Relaxed structures from a DFT study of these cases:
- B on Si's site with added H near the interface of HfO2/SiO2 on Si0.75Ge0.25(001) strained to Si
- B on Si's site near the interface of HfO2/SiO2 on Si0.75Ge0.25(001) strained to Si

They can include metastable forms and reference structures, such as a clean host or a free molecule. Learned potentials proposed many of the starting structures, and made any amorphous part.

A periodic cell (BGe22H4Hf33O130Si99, charge +1), relaxed in r2SCAN:
289
Lattice="10.8885 0 0 0 10.8885 0 1.0626 -0.3853 38.1647" pbc="T T T"
O 2.838 2.777 0.118
Si 4.046 3.872 0.224
O 8.308 8.148 0.163
Si 9.474 9.281 0.198
Si 1.586 1.76 0.328
Si 1.995 7.064 0.287
Si 4.067 9.403 0.283
Si 7.203 6.988 0.399
Si 7.497 1.811 0.485
Si 9.14 3.584 0.487
Si 0.243 8.148 1.51
Ge 2.821 0.067 1.558
Si 8.51 0.063 1.645
Si 5.675 2.785 1.626
Si 3.064 5.516 1.65
Ge 5.585 8.191 1.641
Ge 8.3 5.396 1.748
Ge 0.058 2.766 1.78
Si 4.286 1.385 2.947
Ge 1.551 4.221 3.001
Si 9.804 6.8 2.964
Si 1.511 9.534 2.981
Ge 7.013 9.625 2.972
Si 4.327 6.819 3.116
Si 9.756 1.307 3.186
Si 6.911 4.106 3.151
Si 5.604 0.048 4.397
Ge 2.922 2.745 4.385
Si 2.905 8.212 4.388
Ge 8.393 8.169 4.368
Si 0.249 -0.031 4.487
Si 8.34 2.727 4.453
Si 0.189 5.512 4.455
Si 5.641 5.49 4.533
Si 1.571 1.38 5.828
Si 6.963 1.38 5.766
Si 4.254 4.117 5.797
Si 9.729 4.106 5.806
Si 7.029 6.849 5.845
Si 1.56 6.86 5.762
Si 9.73 9.533 5.782
Si 4.276 9.554 5.791
Ge 8.339 0.011 7.164
Si 2.96 0.057 7.194
Ge 5.604 2.729 7.181
Si 11.088 2.745 7.211
Ge 2.895 5.487 7.19
Si 8.394 5.481 7.199
Si 5.647 8.208 7.217
Ge 11.059 8.158 7.187
Ge 1.556 9.577 8.549
Si 4.281 1.383 8.617
Si 9.693 1.389 8.555
Si 1.559 4.108 8.591
Ge 6.989 4.133 8.571
Si 4.312 6.802 8.578
Si 9.712 6.814 8.608
Si 6.987 9.573 8.606
Si 11.012 0.013 9.932
Si 5.696 0.095 10.01
Ge 8.292 2.68 10.037
Si 2.985 2.821 9.977
Si 5.596 5.425 10.028
Si 11.089 5.46 9.966
Ge 2.95 8.181 9.98
Si 8.345 8.196 9.962
Si 1.546 1.401 11.121
Si 9.677 4.129 11.275
Si 1.57 6.795 11.337
Si 6.969 6.831 11.286
Si 4.36 9.577 11.284
Si 9.656 9.572 11.361
Si 4.436 3.974 11.53
Si 6.835 1.496 11.574
Ge 2.967 0.154 12.548
Ge 11.048 2.665 12.569
Ge 8.266 5.43 12.732
Si 3.001 5.505 12.72
Si 11.079 8.187 12.673
Si 8.282 0.017 12.813
B 5.641 2.741 12.766
Ge 5.671 8.199 12.775
Si 4.414 1.505 13.921
Ge 1.534 4.094 13.898
Si 1.636 9.601 13.853
Si 6.806 3.945 14.01
Si 9.709 6.846 14.04
Si 9.755 1.322 14.066
Si 4.216 6.927 14.197
Ge 7.012 9.536 14.366
Si 2.691 2.516 15.197
Si 10.848 5.207 15.234
Si 0.56 0.188 15.3
Si 8.605 2.962 15.281
Si 5.039 10.547 15.335
Si 5.819 5.68 15.413
Si 3.258 8.828 15.354
Si 8.225 7.791 15.627
O 1.654 1.342 15.664
O 9.691 4.128 15.724
O 7.087 6.641 15.794
H 0.707 5.802 16.357
O 8.111 2.192 16.631
O 3.078 3.291 16.565
H 5.28 0.08 16.746
O 11.193 10.279 16.707
O 2.477 8.694 16.816
O 5.119 5.381 16.853
O 8.856 8.023 17.121
Si 1.262 9.373 17.686
Si 2.586 3.364 18.11
O 6.458 3.535 18.061
Si 7.841 2.697 18.151
O 1.057 3.956 18.197
O 10.024 5.886 18.167
Si 5.303 4.643 18.277
O 11.198 8.237 18.328
Si 9.771 7.473 18.363
O 9.225 3.438 18.609
O 2.669 1.881 18.72
O 3.81 4.213 18.781
Si 10.496 4.458 18.805
O 1.931 10.254 18.858
O 7.45 1.472 19.102
O 5.934 5.577 19.438
Si 2.054 0.757 19.692
O 9.003 7.733 19.788
O 11.446 1.288 20.052
O 6.662 10.057 20.134
Si 7.526 0.533 20.406
O 10.726 4.686 20.373
O 9.124 0.249 20.59
O 2.927 0.572 21.03
Si 6.384 5.184 20.953
Si 10.38 1.027 21.217
O 7.83 4.523 21.207
Si 9.194 7.985 21.387
Hf 5.994 8.793 21.474
O 5.282 4.151 21.582
O 6.386 6.654 21.659
O 10.369 8.945 21.735
O 7.068 1.205 21.793
O 3.249 5.748 21.817
Hf 9.708 4.453 21.99
O 4.143 8.22 22.033
O 10.015 2.407 22.062
O 9.317 6.57 22.229
O 7.856 8.567 22.213
O 2.851 3.132 22.319
Si 3.888 4.356 22.345
O 1.545 7.686 22.306
O 11.037 0.272 22.493
Si 3.01 7.175 22.525
O 5.386 10.271 22.731
Hf 3.144 1.027 22.946
O 11.287 4.805 23.297
Hf 0.69 9.224 23.28
O 2.58 9.946 23.442
Hf 7.577 6.63 23.49
Hf 6.574 0.843 23.687
O 4.898 1.95 23.738
O 1.585 1.806 23.887
O 3.838 4.591 24.003
O 6.466 5.001 23.973
Hf 10.429 1.53 24.117
O 8.855 4.853 24.1
O 8.402 1.972 24.162
O 3.343 7.198 24.2
O 5.875 7.608 24.191
Hf 1.842 3.821 24.326
Hf 4.432 9.186 24.282
O 11.457 7.818 24.815
Hf 10.425 6.021 24.888
O 8.727 7.441 24.942
O 10.634 10.592 24.89
O 6.215 10.14 25.045
Hf 5.034 5.915 25.138
O 3.709 0.329 25.212
Hf 7.497 3.596 25.169
O 10.993 3.067 25.412
O 1.375 5.47 25.62
O 6.574 1.663 25.7
Hf 4.536 2.191 25.876
O 2.71 3.003 26.053
O 5.582 4.003 26.086
Hf 2.15 7.307 26.164
O 3.709 8.763 26.184
O 6.694 6.263 26.478
O 3.754 6.014 26.664
O 8.599 9.757 26.676
O 9.784 5.983 26.763
Hf 6.817 -0.256 26.909
Hf 8.294 7.575 26.937
Hf 10.517 10.41 26.943
O 1.45 0.767 27.009
O 1.274 9.109 27.024
O 7.989 3.745 27.062
Hf 3.015 10.465 27.058
O 9.918 1.443 27.187
Hf 0.932 2.707 27.308
O 4.682 0.883 27.509
O 6.491 8.806 27.714
Hf 6.502 4.906 28.046
O 1.932 6.888 28.226
O 9.969 7.931 28.176
O 7.258 1.121 28.346
O 10.383 3.901 28.36
Hf 8.869 2.483 28.53
O 2.235 3.777 28.477
O 4.897 3.657 28.611
Hf 3.371 5.461 28.646
O 8.018 6.159 28.704
Hf 9.95 5.844 28.903
O 5.216 6.378 29.004
O 2.765 9.705 29.02
O 10.613 10.322 29.03
Hf 0.828 8.501 29.13
Hf 5.589 1.868 29.355
O 0.916 1.856 29.511
Hf 5.761 8.317 29.543
O 7.29 3.456 29.559
O 5.398 10.469 29.814
O 3.723 1.494 30.058
O 11.058 6.93 30.276
O 9.265 1.866 30.431
Hf 2.35 2.957 30.355
O 2.895 5.105 30.537
O 7.377 8.197 30.526
Hf 10.89 0.479 30.738
Hf 3.595 10.348 30.672
O 9.529 4.651 30.898
O 4.397 8.457 31.049
O 0.919 9.351 31.042
O 5.847 2.488 31.398
Hf 7.92 3.229 31.544
O 1.941 0.846 31.764
O 1.05 3.678 31.813
Si 10.57 4.492 32.113
Si 7.703 8.398 32.094
O 3.497 3.372 32.228
O 7.069 4.914 32.234
Hf 11.154 7.857 32.287
O 9.876 0.081 32.438
O 2.384 7.203 32.42
O 9.163 7.837 32.37
O 7.452 9.945 32.473
Hf 2.505 5.174 32.606
Si 4.826 2.591 32.669
O 7.804 1.701 32.8
O 11.225 5.804 32.781
O 6.492 7.581 32.912
O 3.21 9.829 32.863
Si 8.403 0.237 33.077
Si 2.743 0.466 33.148
O 4.254 1.114 33.062
O 4.716 5.932 33.098
Hf 4.048 7.942 33.108
O 9.754 3.576 33.22
Si 6.365 5.928 33.239
O 5.431 3.314 34.006
O 11.196 8.707 34.091
O 1.92 0.772 34.471
O 2.426 5.176 34.579
O 8.258 0.053 34.707
O 7.175 5.83 34.66
Si 9.971 3.426 34.873
O 3.412 7.594 34.979
O 11.497 2.878 35.228
O 8.785 2.497 35.433
O 9.63 4.902 35.428
O 9.254 7.46 35.413
O 3.48 2.536 35.506
Si 5.106 2.789 35.526
Si 10.756 8.124 35.515
Si 1.946 1.957 35.582
Si 8.481 6.05 35.607
Si 2.433 6.432 35.589
Si 7.798 1.23 35.706
O 6.186 1.56 35.676
O 11.818 6.968 35.902
O 5.438 3.781 36.791
O 10.806 9.203 36.774
O 1.847 1.27 37.056
O 2.845 5.857 37.069
O 7.868 5.977 37.119
O 8.109 0.764 37.221
H 5.782 9.596 37.246
H 10.717 3.651 37.348
O 4.016 7.918 37.989

A periodic cell (BGe22H4Hf33O130Si99, charge -1), relaxed in r2SCAN:
289
Lattice="10.8885 0 0 0 10.8885 0 1.0626 -0.3853 38.1647" pbc="T T T"
O 2.837 2.77 0.075
O 8.306 8.14 0.122
Si 4.043 3.865 0.243
Si 9.471 9.276 0.219
Si 1.589 1.754 0.345
Si 1.991 7.065 0.314
Si 4.06 9.396 0.303
Si 7.199 6.989 0.418
Si 7.492 1.808 0.511
Si 9.132 3.577 0.506
Si 0.236 8.144 1.522
Ge 2.818 0.064 1.564
Si 5.667 2.778 1.637
Ge 5.582 8.187 1.648
Si 8.505 0.055 1.655
Si 3.062 5.511 1.657
Ge 0.061 2.762 1.779
Ge 8.294 5.398 1.752
Si 4.281 1.38 2.969
Ge 1.55 4.215 3.02
Si 9.798 6.796 2.987
Si 1.512 9.53 2.995
Ge 7.011 9.619 2.995
Si 4.329 6.812 3.13
Si 9.759 1.301 3.193
Si 6.91 4.102 3.161
Si 5.603 0.044 4.403
Ge 2.919 2.742 4.391
Si 2.906 8.206 4.394
Ge 8.391 8.165 4.377
Si 0.248 -0.035 4.494
Si 8.341 2.721 4.454
Si 0.193 5.512 4.458
Si 5.642 5.484 4.542
Si 1.572 1.374 5.841
Si 6.963 1.379 5.779
Si 4.251 4.113 5.813
Si 9.731 4.103 5.815
Si 1.559 6.859 5.777
Si 4.277 9.549 5.806
Si 9.729 9.531 5.798
Si 7.03 6.843 5.862
Ge 8.342 0.013 7.162
Si 2.96 0.053 7.197
Ge 5.603 2.727 7.178
Si 11.087 2.741 7.212
Ge 2.896 5.489 7.188
Si 8.396 5.476 7.202
Si 5.646 8.202 7.222
Ge 11.06 8.157 7.188
Si 4.285 1.38 8.626
Si 9.697 1.385 8.57
Si 1.56 4.108 8.595
Ge 6.988 4.128 8.583
Si 4.308 6.8 8.595
Si 9.716 6.81 8.618
Ge 1.558 9.573 8.563
Si 6.993 9.572 8.611
Si 11.019 0.013 9.923
Si 5.701 0.089 10.004
Ge 8.294 2.681 10.018
Si 2.986 2.821 9.969
Si 5.595 5.424 10.014
Si 11.089 5.453 9.965
Ge 2.954 8.181 9.975
Si 8.347 8.195 9.958
Si 1.546 1.406 11.13
Si 9.677 4.122 11.284
Si 1.575 6.789 11.341
Si 6.968 6.829 11.289
Si 4.359 9.585 11.296
Si 9.664 9.573 11.362
Si 4.439 3.974 11.529
Si 6.845 1.494 11.57
Ge 2.975 0.161 12.52
Ge 11.043 2.671 12.54
B 5.647 2.736 12.741
Ge 8.272 5.439 12.697
Si 3.005 5.499 12.717
Ge 5.669 8.2 12.748
Si 11.087 8.188 12.663
Si 8.291 0.021 12.809
Si 1.645 9.61 13.848
Si 4.419 1.51 13.914
Ge 1.536 4.079 13.901
Si 6.813 3.949 13.993
Si 9.709 6.851 14.034
Si 9.762 1.335 14.073
Si 4.23 6.922 14.198
Ge 7.013 9.532 14.359
Si 2.706 2.508 15.169
Si 8.604 2.979 15.246
Si 10.843 5.206 15.201
Si 0.572 0.198 15.272
Si 3.273 8.826 15.327
Si 5.038 10.537 15.311
Si 5.835 5.676 15.377
Si 8.219 7.796 15.594
O 1.682 1.331 15.684
O 9.684 4.14 15.745
O 7.094 6.635 15.817
H 0.695 5.801 16.335
O 8.09 2.227 16.619
O 3.095 3.283 16.557
H 5.263 0.066 16.729
O 11.193 10.295 16.702
O 5.152 5.344 16.837
O 2.487 8.698 16.811
O 8.852 8.03 17.113
Si 1.268 9.381 17.65
Si 7.851 2.698 18.136
Si 2.595 3.369 18.083
O 6.454 3.514 18.164
O 1.064 3.955 18.201
O 10.028 5.897 18.189
Si 5.303 4.641 18.264
Si 9.776 7.49 18.333
O 11.202 8.254 18.329
O 9.229 3.44 18.626
O 2.676 1.898 18.735
O 3.807 4.224 18.781
Si 10.502 4.461 18.782
O 1.93 10.253 18.854
O 7.511 1.444 19.084
O 5.913 5.596 19.439
Si 2.051 0.756 19.666
O 9.016 7.747 19.786
O 11.441 1.286 20.048
O 6.67 10.057 20.138
Si 7.538 0.534 20.396
O 10.731 4.676 20.366
O 9.124 0.229 20.644
Si 6.373 5.182 20.936
O 2.913 0.574 21.024
Si 10.392 1.024 21.218
O 7.822 4.531 21.221
Si 9.195 7.981 21.378
Hf 5.997 8.78 21.451
O 5.278 4.148 21.585
O 6.37 6.645 21.667
O 7.055 1.218 21.777
O 3.245 5.751 21.823
O 10.352 8.946 21.776
Hf 9.712 4.453 21.964
O 10.023 2.402 22.072
O 4.146 8.223 22.058
O 9.321 6.566 22.23
O 7.847 8.55 22.207
O 2.839 3.138 22.321
Si 3.884 4.356 22.341
O 1.546 7.69 22.314
O 11.069 0.278 22.495
Si 3.008 7.175 22.532
O 5.405 10.256 22.723
Hf 3.129 1.028 22.926
O 11.282 4.804 23.299
Hf 0.693 9.23 23.289
O 2.589 9.949 23.447
Hf 7.574 6.615 23.477
Hf 6.572 0.844 23.666
O 4.889 1.939 23.726
O 1.588 1.811 23.899
O 3.838 4.586 24.003
O 6.462 4.99 23.98
Hf 10.432 1.536 24.111
O 8.851 4.852 24.108
O 8.401 1.967 24.161
O 3.339 7.192 24.208
O 5.876 7.596 24.204
Hf 1.84 3.824 24.325
Hf 4.441 9.181 24.274
O 11.455 7.821 24.823
Hf 10.421 6.023 24.882
O 8.719 7.438 24.938
O 10.632 10.597 24.892
O 6.217 10.141 25.039
Hf 5.033 5.91 25.142
O 3.711 0.326 25.223
Hf 7.498 3.594 25.169
O 10.991 3.065 25.416
O 1.371 5.472 25.62
O 6.569 1.663 25.69
Hf 4.531 2.185 25.865
O 2.71 3.006 26.057
O 5.581 4 26.095
Hf 2.151 7.308 26.166
O 3.71 8.762 26.182
O 6.691 6.264 26.486
O 3.752 6.011 26.667
O 8.6 9.759 26.674
O 9.782 5.988 26.761
Hf 6.818 -0.249 26.901
Hf 8.294 7.574 26.932
Hf 10.519 10.411 26.945
O 1.452 0.766 27.01
O 1.278 9.112 27.027
O 7.989 3.747 27.063
Hf 3.019 10.464 27.06
O 9.919 1.442 27.193
Hf 0.935 2.707 27.311
O 4.685 0.89 27.51
O 6.484 8.819 27.712
Hf 6.503 4.907 28.05
O 1.938 6.894 28.228
O 9.969 7.936 28.174
O 7.258 1.127 28.341
O 10.384 3.906 28.356
Hf 8.871 2.487 28.535
O 2.234 3.783 28.477
O 4.897 3.67 28.625
Hf 3.375 5.463 28.653
O 8.019 6.163 28.705
Hf 9.951 5.847 28.905
O 5.218 6.387 29.005
O 2.769 9.711 29.027
O 10.614 10.325 29.032
Hf 0.828 8.503 29.136
Hf 5.59 1.872 29.361
O 0.917 1.86 29.508
Hf 5.757 8.327 29.544
O 7.294 3.459 29.561
O 5.404 10.486 29.823
O 3.72 1.502 30.052
O 11.061 6.929 30.27
O 9.27 1.869 30.428
Hf 2.349 2.964 30.359
O 2.893 5.107 30.539
O 7.373 8.202 30.523
Hf 10.892 0.481 30.743
Hf 3.599 10.358 30.681
O 9.532 4.656 30.892
O 4.398 8.467 31.047
O 0.911 9.352 31.046
O 5.843 2.498 31.397
Hf 7.921 3.235 31.553
O 1.939 0.847 31.759
O 1.047 3.678 31.813
Si 10.567 4.494 32.115
Si 7.703 8.396 32.093
O 3.495 3.374 32.227
O 7.064 4.921 32.227
Hf 11.156 7.862 32.307
O 9.873 0.086 32.435
O 2.384 7.205 32.418
O 9.164 7.833 32.353
O 7.457 9.943 32.471
Hf 2.505 5.176 32.622
Si 4.825 2.595 32.675
O 7.798 1.695 32.781
O 11.226 5.806 32.778
O 6.492 7.582 32.908
O 3.201 9.83 32.859
O 4.253 1.108 33.035
Si 8.401 0.238 33.084
O 4.715 5.936 33.094
Hf 4.044 7.943 33.122
Si 2.739 0.469 33.15
O 9.743 3.579 33.212
Si 6.366 5.929 33.246
O 5.43 3.313 34.008
O 11.18 8.717 34.092
O 1.914 0.775 34.465
O 2.433 5.185 34.58
O 8.253 0.058 34.706
O 7.174 5.831 34.658
Si 9.966 3.427 34.879
O 3.406 7.595 34.973
O 11.495 2.878 35.206
O 8.771 2.498 35.407
O 9.625 4.908 35.412
O 9.245 7.462 35.392
O 3.475 2.537 35.475
Si 5.103 2.791 35.541
Si 10.743 8.132 35.529
Si 1.944 1.956 35.593
Si 8.476 6.054 35.623
Si 2.428 6.435 35.609
Si 7.792 1.231 35.722
O 6.179 1.554 35.659
O 11.806 6.963 35.868
O 5.439 3.78 36.791
O 10.809 9.201 36.778
O 1.849 1.266 37.051
O 2.832 5.865 37.076
O 7.862 5.978 37.12
O 8.113 0.773 37.224
H 10.679 3.617 37.342
H 5.772 9.584 37.257
O 4.009 7.913 37.979

A periodic cell (BGe22H4Hf33O130Si99, net moment 1 μB), relaxed in r2SCAN:
289
Lattice="10.8885 0 0 0 10.8885 0 1.0626 -0.3853 38.1647" pbc="T T T"
O 2.838 2.772 0.096
O 8.307 8.143 0.142
Si 4.044 3.868 0.236
Si 9.472 9.278 0.211
Si 1.587 1.757 0.338
Si 1.992 7.063 0.302
Si 4.062 9.398 0.295
Si 7.2 6.987 0.411
Si 7.494 1.81 0.5
Si 9.135 3.58 0.499
Si 0.239 8.146 1.516
Ge 2.819 0.065 1.561
Si 5.67 2.781 1.632
Ge 5.582 8.189 1.644
Si 8.507 0.059 1.65
Si 3.063 5.513 1.653
Ge 0.06 2.763 1.779
Ge 8.295 5.397 1.75
Si 4.283 1.382 2.959
Ge 1.55 4.218 3.011
Si 9.801 6.798 2.976
Si 1.512 9.531 2.988
Ge 7.011 9.621 2.984
Si 4.328 6.814 3.123
Si 9.758 1.303 3.189
Si 6.91 4.103 3.156
Si 5.603 0.045 4.398
Ge 2.92 2.743 4.386
Si 2.906 8.209 4.39
Ge 8.392 8.167 4.37
Si 0.249 -0.034 4.49
Si 8.341 2.723 4.452
Si 0.191 5.512 4.455
Si 5.642 5.486 4.537
Si 1.572 1.376 5.833
Si 6.964 1.378 5.771
Si 4.253 4.113 5.804
Si 9.731 4.103 5.809
Si 1.56 6.858 5.769
Si 4.277 9.55 5.797
Si 9.73 9.53 5.789
Si 7.03 6.845 5.853
Ge 8.341 0.01 7.161
Si 2.961 0.054 7.193
Si 0.2 2.741 7.21
Ge 5.605 2.727 7.177
Ge 2.897 5.486 7.187
Si 8.397 5.478 7.199
Si 5.648 8.203 7.218
Ge 11.06 8.156 7.186
Si 4.284 1.38 8.619
Si 9.695 1.385 8.56
Si 1.56 4.106 8.591
Ge 6.99 4.129 8.575
Si 4.312 6.799 8.584
Si 9.716 6.81 8.611
Ge 1.558 9.574 8.554
Si 6.991 9.571 8.607
Si 11.016 0.011 9.926
Si 5.7 0.09 10.006
Ge 8.294 2.678 10.026
Si 2.987 2.819 9.971
Si 5.597 5.423 10.02
Si 11.09 5.455 9.964
Ge 2.953 8.18 9.976
Si 8.347 8.193 9.959
Si 1.548 1.401 11.122
Si 9.679 4.124 11.277
Si 1.574 6.79 11.337
Si 6.97 6.828 11.285
Si 4.361 9.579 11.287
Si 9.661 9.57 11.36
Si 4.44 3.972 11.528
Si 6.841 1.493 11.57
Ge 2.972 0.155 12.534
Ge 11.047 2.665 12.554
Ge 8.27 5.431 12.716
Si 3.006 5.5 12.716
Si 11.084 8.185 12.667
Si 8.287 0.016 12.81
B 5.646 2.737 12.753
Ge 5.672 8.197 12.762
Si 1.641 9.602 13.849
Si 4.418 1.505 13.915
Ge 1.537 4.085 13.896
Si 6.81 3.944 14.002
Si 9.71 6.846 14.036
Si 9.76 1.326 14.067
Si 4.223 6.923 14.197
Ge 7.014 9.533 14.362
Si 2.7 2.512 15.182
Si 10.847 5.203 15.216
Si 0.567 0.191 15.285
Si 8.606 2.967 15.264
Si 3.266 8.826 15.341
Si 5.039 10.541 15.323
Si 5.827 5.677 15.395
Si 8.223 7.792 15.611
O 1.669 1.335 15.67
O 9.689 4.13 15.732
O 7.092 6.636 15.803
H 0.703 5.796 16.344
O 8.104 2.205 16.625
O 3.086 3.286 16.56
H 5.272 0.074 16.737
O 11.195 10.288 16.704
O 5.134 5.364 16.845
O 2.483 8.697 16.814
O 8.854 8.025 17.116
Si 1.266 9.378 17.668
Si 7.847 2.697 18.143
Si 2.591 3.365 18.096
O 6.457 3.524 18.105
O 1.061 3.955 18.199
O 10.028 5.891 18.177
Si 5.303 4.641 18.27
Si 9.773 7.481 18.348
O 11.2 8.246 18.326
O 9.227 3.438 18.617
O 2.672 1.887 18.724
O 3.809 4.217 18.78
Si 10.5 4.459 18.794
O 1.93 10.253 18.858
O 7.478 1.46 19.094
O 5.924 5.585 19.438
Si 2.053 0.756 19.68
O 9.01 7.74 19.786
O 11.444 1.287 20.051
O 6.666 10.058 20.136
Si 7.533 0.533 20.402
O 10.728 4.681 20.37
O 9.125 0.239 20.614
Si 6.379 5.183 20.945
O 2.921 0.574 21.027
Si 10.386 1.026 21.218
O 7.826 4.527 21.214
Si 9.195 7.983 21.382
Hf 5.995 8.788 21.464
O 5.28 4.15 21.584
O 6.378 6.65 21.662
O 7.063 1.211 21.786
O 3.247 5.75 21.82
O 10.362 8.946 21.753
Hf 9.71 4.453 21.977
O 4.144 8.223 22.045
O 10.018 2.405 22.067
O 9.319 6.568 22.229
O 7.852 8.559 22.209
O 2.846 3.136 22.321
Si 3.886 4.357 22.344
O 1.545 7.688 22.311
O 11.051 0.275 22.494
Si 3.009 7.176 22.529
O 5.394 10.265 22.728
Hf 3.138 1.028 22.937
O 11.284 4.805 23.298
Hf 0.691 9.227 23.285
O 2.584 9.948 23.444
Hf 7.575 6.623 23.483
Hf 6.573 0.844 23.678
O 4.894 1.946 23.732
O 1.586 1.809 23.893
O 3.837 4.59 24.004
O 6.463 4.997 23.977
Hf 10.43 1.533 24.115
O 8.853 4.853 24.104
O 8.401 1.97 24.162
O 3.341 7.197 24.205
O 5.876 7.604 24.196
Hf 1.841 3.823 24.326
Hf 4.436 9.185 24.279
O 11.455 7.82 24.819
Hf 10.423 6.022 24.886
O 8.722 7.44 24.94
O 10.632 10.595 24.892
O 6.216 10.141 25.043
Hf 5.034 5.914 25.141
O 3.71 0.328 25.217
Hf 7.497 3.596 25.169
O 10.992 3.066 25.415
O 1.373 5.472 25.62
O 6.572 1.664 25.696
Hf 4.534 2.189 25.871
O 2.71 3.005 26.055
O 5.581 4.002 26.09
Hf 2.15 7.308 26.166
O 3.71 8.764 26.184
O 6.692 6.265 26.482
O 3.752 6.014 26.666
O 8.599 9.759 26.675
O 9.783 5.986 26.763
Hf 6.817 -0.252 26.906
Hf 8.293 7.576 26.935
Hf 10.518 10.412 26.945
O 1.451 0.768 27.009
O 1.276 9.112 27.026
O 7.989 3.747 27.063
Hf 3.016 10.465 27.059
O 9.919 1.444 27.191
Hf 0.933 2.708 27.311
O 4.683 0.887 27.509
O 6.487 8.814 27.714
Hf 6.503 4.908 28.048
O 1.935 6.892 28.227
O 9.968 7.935 28.175
O 7.258 1.125 28.344
O 10.383 3.905 28.358
Hf 8.87 2.486 28.534
O 2.234 3.781 28.477
O 4.897 3.665 28.618
Hf 3.373 5.463 28.65
O 8.018 6.163 28.705
Hf 9.95 5.847 28.905
O 5.217 6.384 29.005
O 2.766 9.71 29.024
O 10.613 10.324 29.032
Hf 0.827 8.503 29.134
Hf 5.589 1.871 29.359
O 0.916 1.859 29.509
Hf 5.758 8.324 29.545
O 7.292 3.459 29.561
O 5.4 10.479 29.82
O 3.721 1.5 30.056
O 11.059 6.93 30.273
O 9.268 1.869 30.43
Hf 2.349 2.962 30.358
O 2.893 5.107 30.538
O 7.373 8.201 30.526
Hf 10.891 0.481 30.742
Hf 3.596 10.354 30.678
O 9.53 4.655 30.896
O 4.397 8.463 31.049
O 0.914 9.353 31.045
O 5.844 2.495 31.398
Hf 7.92 3.234 31.55
O 1.939 0.848 31.762
O 1.047 3.68 31.814
Si 10.568 4.495 32.115
Si 7.702 8.398 32.096
O 3.496 3.375 32.228
O 7.065 4.919 32.232
Hf 11.154 7.862 32.299
O 9.874 0.085 32.437
O 2.384 7.206 32.419
O 9.162 7.836 32.362
O 7.454 9.945 32.474
Hf 2.504 5.177 32.616
Si 4.825 2.595 32.673
O 7.8 1.699 32.79
O 11.224 5.806 32.78
O 6.491 7.582 32.912
O 3.204 9.831 32.862
O 4.253 1.112 33.048
Si 8.401 0.239 33.082
Si 2.74 0.469 33.15
O 4.715 5.936 33.097
Hf 4.045 7.944 33.118
O 9.748 3.579 33.217
Si 6.365 5.93 33.245
O 5.43 3.315 34.008
O 11.186 8.713 34.093
O 1.916 0.776 34.469
O 2.427 5.182 34.58
O 8.256 0.058 34.708
O 7.174 5.831 34.661
Si 9.967 3.428 34.877
O 3.406 7.596 34.977
O 11.495 2.879 35.218
O 8.777 2.5 35.421
O 9.627 4.907 35.421
O 9.247 7.463 35.404
O 3.476 2.538 35.491
Si 5.103 2.791 35.535
Si 10.747 8.13 35.524
Si 1.944 1.957 35.589
Si 8.477 6.053 35.617
Si 2.428 6.434 35.601
Si 7.794 1.232 35.716
O 6.181 1.557 35.668
O 11.81 6.966 35.887
O 5.438 3.781 36.793
O 10.806 9.203 36.778
O 1.847 1.269 37.054
O 2.837 5.862 37.073
O 7.864 5.977 37.121
O 8.111 0.77 37.224
H 10.695 3.634 37.347
H 5.776 9.589 37.254
O 4.011 7.914 37.985
